Relaxed structures from a DFT study of Hf on Ge's site at the 30° Shockley partial in Ge (Fd-3m)

They can include metastable forms and reference structures, such as a clean host or a free molecule. Learned potentials proposed many of the starting structures, and made any amorphous part.

The defect in the dipole's cell (Ge575Hf, charge +2), relaxed in r2SCAN:
576
Lattice="21.4749 -19.7064 0.976 20.3655 19.7064 -0.8394 0 0 16.0607" pbc="T T T"
Ge 12.512 9.421 -0.339
Ge 28.775 10.244 -0.283
Ge 17.222 6.144 -0.166
Ge 26.498 6.957 -0.18
Ge 19.522 9.418 -0.158
Ge 26.473 9.41 -0.2
Ge 14.846 10.247 -0.23
Ge 21.842 10.231 -0.152
Ge 14.865 12.724 -0.221
Ge 24.164 13.511 -0.154
Ge 17.279 3.683 -0.092
Ge 24.251 3.681 -0.066
Ge 24.191 6.138 -0.132
Ge 19.544 6.956 -0.136
Ge 21.849 12.692 -0.128
Ge 17.207 13.523 -0.146
Ge 17.263 15.988 -0.076
Ge 24.204 15.97 -0.088
Ge 21.946 2.859 -0.046
Ge 19.605 16.809 -0.045
Ge 19.754 -0.416 0.09
Ge 15.2 0.403 0.076
Ge 22.057 0.401 0.071
Ge 19.894 -2.873 0.199
Ge 12.934 -0.43 0.153
Ge 12.969 -2.902 0.286
Ge 26.882 -2.882 0.292
Ge 29.328 -6.963 0.437
Ge 10.747 -6.303 0.458
Ge 31.664 -6.116 0.543
Ge 10.738 -3.895 0.454
Ge 31.669 -3.629 0.497
Ge 8.41 -7.027 0.576
Ge 6.139 -2.895 0.691
Ge 34.031 -2.818 0.852
Ge 6.208 -0.409 0.863
Ge 3.952 0.428 0.959
Ge 41.256 -0.422 1.075
Ge 38.955 0.415 1.112
Ge 4.236 2.885 1.198
Ge 34.229 -0.354 1.263
Ge 6.603 3.685 1.277
Ge 6.65 6.152 1.37
Ge 34.565 3.77 1.49
Ge 34.588 6.209 1.546
Ge 8.998 6.935 1.582
Ge 11.348 10.258 1.645
Ge 13.711 6.135 1.746
Ge 29.941 7.053 1.717
Ge 29.935 9.482 1.717
Ge 9.599 -0.653 1.788
Ge 11.435 2.809 1.752
Ge 32.257 3.018 1.76
Ge 13.756 3.669 1.833
Ge 27.664 6.159 1.823
Ge 16.038 6.959 1.822
Ge 16.024 9.426 1.791
Ge 18.354 10.237 1.843
Ge 25.312 10.225 1.817
Ge 25.31 12.678 1.837
Ge 18.458 2.863 1.941
Ge 25.418 2.867 1.948
Ge 20.772 3.678 1.949
Ge 27.712 3.701 1.883
Ge 20.711 6.138 1.883
Ge 23.025 6.953 1.875
Ge 23 9.41 1.854
Ge 18.369 12.701 1.865
Ge 20.695 13.516 1.885
Ge 23.071 16.804 1.939
Ge 20.749 15.977 1.956
Ge 16.289 -0.419 2.136
Ge 23.234 -0.421 2.086
Ge 30.072 -0.403 2.074
Ge 11.748 0.383 2.134
Ge 18.59 0.407 2.096
Ge 25.524 0.409 2.064
Ge 18.764 -16.824 2.187
Ge 21.085 -15.993 2.165
Ge 21.067 -3.692 2.219
Ge 16.424 -2.876 2.229
Ge 23.379 -2.878 2.228
Ge 21.142 -13.532 2.251
Ge 16.529 -12.688 2.308
Ge 23.466 -12.714 2.266
Ge 23.484 -10.25 2.303
Ge 16.529 -10.236 2.338
Ge 18.841 -9.422 2.298
Ge 18.815 -6.965 2.286
Ge 25.8 -6.975 2.332
Ge 21.128 -6.151 2.277
Ge 14.129 -3.707 2.293
Ge 28.086 -3.691 2.339
Ge 25.812 -9.439 2.35
Ge 14.175 -6.162 2.35
Ge 28.128 -6.157 2.415
Ge 9.58 -3.009 2.429
Ge 30.406 -2.833 2.421
Ge 32.225 0.647 2.35
Ge 30.494 -10.286 2.515
Ge 11.897 -9.452 2.464
Ge 11.882 -7.014 2.482
Ge 32.844 -6.965 2.578
Ge 7.253 -6.219 2.603
Ge 7.274 -3.779 2.646
Ge 35.188 -6.165 2.763
Ge 35.234 -3.697 2.835
Ge 7.576 0.375 2.795
Ge 37.601 -2.897 2.923
Ge 2.832 -0.427 2.95
Ge 0.546 0.415 2.998
Ge 37.882 -0.436 3.133
Ge 35.621 0.403 3.192
Ge 7.801 2.821 3.269
Ge 35.702 2.883 3.438
Ge 10.176 6.076 3.625
Ge 33.433 7.015 3.572
Ge 10.173 3.581 3.685
Ge 31.102 3.892 3.731
Ge 31.094 6.3 3.713
Ge 12.511 6.932 3.728
Ge 12.515 9.415 3.68
Ge 28.779 10.26 3.748
Ge 26.5 6.971 3.835
Ge 26.474 9.424 3.819
Ge 14.851 10.232 3.79
Ge 14.875 12.702 3.805
Ge 14.951 2.855 3.886
Ge 28.874 2.889 3.887
Ge 17.274 3.68 3.928
Ge 24.25 3.685 3.949
Ge 17.215 6.143 3.852
Ge 24.194 6.142 3.885
Ge 19.54 6.955 3.882
Ge 19.52 9.418 3.857
Ge 21.841 10.233 3.864
Ge 21.854 12.696 3.886
Ge 17.212 13.512 3.878
Ge 24.173 13.512 3.861
Ge 24.221 15.974 3.924
Ge 28.904 0.417 4.049
Ge 21.947 2.863 3.97
Ge 17.272 15.975 3.955
Ge 19.607 16.804 3.978
Ge 19.785 -0.415 4.1
Ge 26.639 -0.419 4.108
Ge 15.078 0.401 4.126
Ge 22.079 0.405 4.085
Ge 22.226 -16.821 4.164
Ge 17.637 -15.983 4.217
Ge 24.562 -15.991 4.188
Ge 17.594 -3.695 4.238
Ge 19.897 -2.873 4.214
Ge 12.768 -0.453 4.232
Ge 17.676 -13.524 4.295
Ge 24.625 -13.528 4.277
Ge 19.99 -12.706 4.267
Ge 26.963 -12.718 4.343
Ge 19.998 -10.244 4.302
Ge 22.318 -9.431 4.306
Ge 15.346 -6.971 4.345
Ge 22.296 -6.97 4.294
Ge 17.653 -6.152 4.294
Ge 24.618 -6.159 4.323
Ge 24.561 -3.699 4.258
Ge 12.971 -2.901 4.31
Ge 26.877 -2.87 4.303
Ge 13.07 -10.259 4.437
Ge 26.989 -10.248 4.371
Ge 15.371 -9.422 4.354
Ge 29.337 -6.955 4.446
Ge 29.328 -9.438 4.493
Ge 10.699 -6.168 4.485
Ge 31.675 -6.104 4.543
Ge 10.681 -3.705 4.488
Ge 31.69 -3.61 4.486
Ge 8.4 -7.004 4.604
Ge 6.181 -2.93 4.699
Ge 34.083 -2.866 4.847
Ge 6.396 -0.461 4.813
Ge 4.091 0.405 4.927
Ge 32.317 0.637 4.927
Ge 41.254 -0.43 5.132
Ge 34.464 -0.429 5.177
Ge 38.98 0.413 5.185
Ge 4.256 2.874 5.203
Ge 6.616 3.676 5.273
Ge 6.659 6.147 5.374
Ge 34.597 3.776 5.47
Ge 34.598 6.213 5.549
Ge 32.304 2.986 5.623
Ge 9.004 6.934 5.591
Ge 29.941 9.465 5.743
Ge 11.347 10.265 5.658
Ge 11.403 2.792 5.783
Ge 13.7 6.122 5.768
Ge 27.662 6.162 5.838
Ge 16.031 6.95 5.844
Ge 29.951 7.031 5.751
Ge 16.022 9.418 5.815
Ge 25.309 10.223 5.838
Ge 13.737 3.65 5.855
Ge 27.703 3.707 5.881
Ge 20.713 6.139 5.899
Ge 23.027 6.953 5.892
Ge 22.998 9.41 5.872
Ge 18.353 10.23 5.862
Ge 18.373 12.694 5.887
Ge 25.303 12.675 5.862
Ge 20.699 13.514 5.902
Ge 30.283 -0.371 5.955
Ge 18.465 2.865 5.957
Ge 25.413 2.866 5.965
Ge 20.778 3.68 5.968
Ge 20.756 15.976 5.974
Ge 23.081 16.806 5.951
Ge 16.325 -0.42 6.107
Ge 23.221 -0.421 6.123
Ge 18.616 0.408 6.088
Ge 25.509 0.408 6.104
Ge 18.767 -16.82 6.205
Ge 21.086 -15.986 6.185
Ge 21.067 -3.692 6.235
Ge 16.427 -2.878 6.237
Ge 23.378 -2.877 6.244
Ge 21.142 -13.525 6.268
Ge 16.538 -12.685 6.316
Ge 23.466 -12.705 6.283
Ge 23.487 -10.241 6.318
Ge 18.843 -9.421 6.315
Ge 18.814 -6.965 6.305
Ge 25.811 -6.962 6.344
Ge 21.127 -6.151 6.294
Ge 14.134 -3.712 6.314
Ge 28.11 -3.667 6.341
Ge 11.575 0.357 6.256
Ge 16.532 -10.234 6.351
Ge 11.898 -9.46 6.448
Ge 25.817 -9.429 6.366
Ge 11.885 -7.022 6.444
Ge 14.18 -6.167 6.357
Ge 28.144 -6.14 6.423
Ge 30.445 -2.809 6.414
Ge 30.496 -10.287 6.527
Ge 32.84 -6.956 6.592
Ge 7.243 -6.222 6.638
Ge 9.546 -2.998 6.578
Ge 7.25 -3.785 6.703
Ge 35.19 -6.18 6.783
Ge 35.243 -3.718 6.859
Ge 37.598 -2.896 6.944
Ge 2.896 -0.425 6.924
Ge 7.388 0.413 6.917
Ge 0.607 0.414 6.994
Ge 37.821 -0.428 7.172
Ge 35.551 0.443 7.212
Ge 9.527 -0.646 7.251
Ge 7.764 2.845 7.303
Ge 35.683 2.906 7.451
Ge 10.166 6.083 7.645
Ge 33.441 7.014 7.581
Ge 10.153 3.589 7.708
Ge 31.156 3.726 7.693
Ge 31.143 6.18 7.703
Ge 12.504 6.936 7.744
Ge 12.512 9.42 7.695
Ge 26.473 9.41 7.837
Ge 14.848 10.238 7.811
Ge 28.777 10.239 7.766
Ge 14.871 12.71 7.834
Ge 14.963 2.852 7.899
Ge 28.879 2.897 7.877
Ge 17.278 3.685 7.942
Ge 17.221 6.146 7.868
Ge 24.193 6.137 7.904
Ge 19.542 6.957 7.898
Ge 26.5 6.957 7.854
Ge 19.52 9.419 7.877
Ge 21.84 10.233 7.882
Ge 21.847 12.694 7.908
Ge 17.212 13.515 7.893
Ge 24.162 13.512 7.881
Ge 24.201 15.971 7.948
Ge 29.067 0.451 7.958
Ge 21.951 2.859 7.991
Ge 24.258 3.68 7.97
Ge 17.272 15.978 7.976
Ge 19.611 16.807 7.994
Ge 19.756 -0.416 8.131
Ge 26.767 -0.418 8.075
Ge 15.196 0.403 8.109
Ge 22.061 0.401 8.116
Ge 22.237 -16.82 8.176
Ge 17.633 -15.986 8.234
Ge 24.573 -15.993 8.193
Ge 19.894 -2.873 8.231
Ge 12.931 -0.43 8.186
Ge 17.674 -13.525 8.31
Ge 24.631 -13.53 8.285
Ge 19.989 -12.706 8.284
Ge 20.001 -10.245 8.318
Ge 22.321 -9.428 8.322
Ge 22.304 -6.966 8.307
Ge 17.644 -6.15 8.311
Ge 24.627 -6.154 8.335
Ge 17.588 -3.692 8.255
Ge 24.573 -3.692 8.267
Ge 12.968 -2.902 8.318
Ge 26.897 -2.871 8.309
Ge 26.97 -12.725 8.352
Ge 26.992 -10.252 8.383
Ge 13.056 -10.245 8.45
Ge 15.367 -9.428 8.37
Ge 15.336 -6.975 8.363
Ge 29.329 -9.438 8.506
Ge 29.336 -6.954 8.459
Ge 10.745 -6.302 8.491
Ge 10.736 -3.894 8.487
Ge 31.681 -3.597 8.502
Ge 8.41 -7.03 8.62
Ge 31.671 -6.096 8.561
Ge 6.136 -2.892 8.726
Ge 34.075 -2.884 8.859
Ge 6.202 -0.407 8.9
Ge 3.943 0.428 8.998
Ge 41.287 -0.426 9.13
Ge 34.476 -0.459 9.192
Ge 38.998 0.412 9.192
Ge 4.233 2.885 9.232
Ge 6.601 3.686 9.308
Ge 6.649 6.153 9.4
Ge 34.594 3.753 9.511
Ge 34.598 6.195 9.56
Ge 8.997 6.937 9.612
Ge 32.301 2.939 9.692
Ge 29.979 6.975 9.735
Ge 29.955 9.428 9.747
Ge 11.344 10.268 9.673
Ge 9.596 -0.652 9.819
Ge 11.433 2.81 9.783
Ge 13.709 6.136 9.778
Ge 16.023 9.425 9.833
Ge 13.754 3.67 9.865
Ge 27.739 3.691 9.902
Ge 20.711 6.137 9.916
Ge 27.678 6.148 9.854
Ge 16.036 6.959 9.858
Ge 23.025 6.952 9.908
Ge 22.999 9.41 9.887
Ge 18.352 10.237 9.879
Ge 25.312 10.224 9.851
Ge 18.366 12.701 9.908
Ge 25.31 12.677 9.87
Ge 20.692 13.517 9.922
Ge 30.161 -0.408 10.012
Ge 32.436 0.517 9.973
Ge 18.459 2.862 9.974
Ge 25.44 2.86 9.983
Ge 20.773 3.678 9.982
Ge 20.746 15.978 9.998
Ge 23.068 16.806 9.976
Ge 23.278 -0.42 10.117
Ge 18.588 0.405 10.13
Ge 25.591 0.404 10.079
Ge 18.766 -16.82 10.222
Ge 21.087 -15.991 10.197
Ge 21.075 -3.69 10.247
Ge 16.287 -0.421 10.168
Ge 11.745 0.383 10.165
Ge 21.144 -13.53 10.282
Ge 16.537 -12.692 10.335
Ge 23.469 -12.712 10.296
Ge 23.487 -10.248 10.332
Ge 18.842 -9.422 10.328
Ge 18.818 -6.965 10.315
Ge 21.132 -6.15 10.306
Ge 14.127 -3.711 10.323
Ge 16.422 -2.878 10.26
Ge 23.391 -2.878 10.256
Ge 16.531 -10.239 10.365
Ge 25.815 -9.437 10.379
Ge 25.805 -6.971 10.358
Ge 14.174 -6.167 10.38
Ge 28.135 -6.156 10.44
Ge 28.101 -3.689 10.353
Ge 30.493 -10.283 10.545
Ge 11.9 -9.462 10.488
Ge 11.881 -7.021 10.51
Ge 9.579 -3.008 10.46
Ge 30.425 -2.839 10.453
Ge 32.836 -6.951 10.61
Ge 7.252 -6.218 10.639
Ge 7.273 -3.778 10.679
Ge 35.18 -6.154 10.809
Ge 7.575 0.378 10.826
Ge 35.213 -3.683 10.905
Ge 37.588 -2.891 10.96
Ge 2.827 -0.427 10.998
Ge 0.539 0.413 11.059
Ge 37.855 -0.429 11.188
Ge 35.571 0.374 11.296
Ge 7.8 2.824 11.299
Ge 35.696 2.867 11.477
Ge 33.459 7.001 11.596
Ge 10.172 3.583 11.716
Ge 10.175 6.079 11.656
Ge 12.511 9.422 11.71
Ge 31.196 3.789 11.783
Ge 31.138 6.231 11.753
Ge 12.509 6.937 11.757
Ge 26.479 9.415 11.847
Ge 14.845 10.244 11.827
Ge 28.788 10.237 11.767
Ge 14.949 2.853 11.916
Ge 28.895 2.878 11.929
Ge 17.214 6.14 11.883
Ge 24.201 6.138 11.913
Ge 19.538 6.955 11.912
Ge 26.51 6.96 11.865
Ge 19.52 9.417 11.89
Ge 21.84 10.233 11.895
Ge 14.862 12.719 11.851
Ge 21.854 12.695 11.918
Ge 17.201 13.523 11.914
Ge 24.173 13.513 11.892
Ge 21.956 2.86 11.999
Ge 17.272 3.678 11.958
Ge 24.262 3.679 11.979
Ge 17.252 15.988 11.997
Ge 24.223 15.974 11.956
Ge 19.592 16.806 12.015
Ge 26.682 -0.454 12.146
Ge 19.797 -0.416 12.125
Ge 22.098 0.403 12.108
Ge 28.97 0.378 12.093
Ge 22.22 -16.821 12.201
Ge 24.558 -15.992 12.222
Ge 19.9 -2.874 12.243
Ge 15.075 0.4 12.155
Ge 17.627 -15.983 12.252
Ge 17.677 -13.524 12.328
Ge 24.622 -13.53 12.309
Ge 19.991 -12.705 12.297
Ge 20 -10.243 12.332
Ge 22.32 -9.43 12.336
Ge 22.3 -6.968 12.323
Ge 17.653 -6.154 12.323
Ge 17.595 -3.697 12.267
Ge 24.569 -3.7 12.287
Ge 12.971 -2.903 12.339
Ge 26.901 -2.904 12.338
Ge 12.766 -0.455 12.262
Ge 26.96 -12.72 12.373
Ge 26.986 -10.251 12.401
Ge 15.371 -9.429 12.384
Ge 15.346 -6.976 12.374
Ge 24.624 -6.161 12.353
Hf 31.605 1.021 12.409
Ge 13.067 -10.269 12.462
Ge 29.323 -9.442 12.524
Ge 29.329 -6.961 12.478
Ge 10.7 -6.173 12.513
Ge 10.681 -3.71 12.517
Ge 31.68 -3.609 12.541
Ge 8.406 -7.021 12.628
Ge 31.657 -6.099 12.576
Ge 6.182 -2.925 12.73
Ge 6.4 -0.459 12.845
Ge 34.02 -2.739 12.861
Ge 4.096 0.406 12.962
Ge 33.978 -0.223 13.091
Ge 41.211 -0.428 13.187
Ge 4.256 2.875 13.235
Ge 38.918 0.412 13.254
Ge 6.616 3.678 13.304
Ge 6.658 6.148 13.405
Ge 34.621 3.826 13.517
Ge 34.616 6.248 13.591
Ge 9.003 6.936 13.622
Ge 11.344 10.271 13.688
Ge 11.403 2.793 13.812
Ge 13.699 6.124 13.796
Ge 29.962 6.996 13.782
Ge 16.021 9.418 13.843
Ge 29.949 9.44 13.759
Ge 32.397 2.961 13.908
Ge 13.737 3.652 13.884
Ge 27.725 3.689 13.94
Ge 20.714 6.138 13.926
Ge 27.667 6.146 13.869
Ge 16.03 6.95 13.873
Ge 23.028 6.951 13.917
Ge 22.999 9.408 13.898
Ge 18.351 10.232 13.891
Ge 25.311 10.221 13.863
Ge 18.371 12.697 13.914
Ge 25.306 12.673 13.888
Ge 20.698 13.515 13.931
Ge 18.464 2.862 13.983
Ge 25.426 2.865 13.996
Ge 20.777 3.679 13.992
Ge 20.755 15.976 14.002
Ge 23.08 16.806 13.98
Ge 16.325 -0.422 14.133
Ge 23.24 -0.423 14.142
Ge 18.617 0.406 14.11
Ge 25.536 0.409 14.14
Ge 18.75 -16.822 14.244
Ge 21.073 -15.989 14.219
Ge 21.135 -13.529 14.301
Ge 23.46 -12.709 14.315
Ge 23.482 -10.247 14.349
Ge 18.849 -9.413 14.345
Ge 18.819 -6.958 14.335
Ge 21.132 -6.148 14.324
Ge 14.134 -3.715 14.343
Ge 21.071 -3.69 14.264
Ge 16.428 -2.879 14.266
Ge 23.385 -2.879 14.274
Ge 30.434 -0.393 14.283
Ge 11.577 0.358 14.286
Ge 16.553 -12.666 14.351
Ge 16.539 -10.22 14.384
Ge 25.811 -9.438 14.398
Ge 25.803 -6.973 14.379
Ge 14.18 -6.17 14.387
Ge 28.101 -3.693 14.394
Ge 11.901 -9.467 14.477
Ge 11.886 -7.028 14.472
Ge 28.133 -6.159 14.459
Ge 30.427 -2.849 14.494
Ge 30.494 -10.284 14.559
Ge 32.83 -6.949 14.621
Ge 9.548 -2.999 14.607
Ge 7.245 -6.223 14.658
Ge 7.253 -3.786 14.727
Ge 35.162 -6.12 14.809
Ge 35.185 -3.634 14.875
Ge 7.396 0.415 14.945
Ge 37.554 -2.869 14.974
Ge 2.894 -0.426 14.952
Ge 0.604 0.415 15.021
Ge 37.631 -0.392 15.203
Ge 35.277 0.45 15.2
Ge 9.532 -0.647 15.28
Ge 7.767 2.846 15.332
Ge 35.653 2.894 15.503
Ge 33.437 7.026 15.624
Ge 10.155 3.59 15.738
Ge 10.167 6.084 15.675
Ge 31.135 3.801 15.816
Ge 31.123 6.233 15.786
Ge 12.505 6.937 15.773
Ge 14.963 2.853 15.927
Ge 28.883 2.876 15.947
Ge 26.711 -0.429 16.149
Ge 28.995 0.413 16.075
Ge 22.234 -16.82 16.205
Ge 24.571 -15.993 16.224
Ge 17.61 -15.993 16.273
Ge 17.664 -13.53 16.346
Ge 24.628 -13.531 16.316
Ge 19.981 -12.71 16.317
Ge 19.997 -10.248 16.349
Ge 22.298 -6.971 16.339
Ge 17.645 -6.149 16.341
Ge 17.589 -3.691 16.284
Ge 24.563 -3.7 16.305
Ge 26.967 -12.728 16.383
Ge 26.988 -10.257 16.415
Ge 15.368 -9.423 16.403
Ge 22.316 -9.432 16.353
Ge 15.337 -6.972 16.394
Ge 24.62 -6.161 16.369
Ge 13.055 -10.236 16.487
Ge 29.325 -9.444 16.539
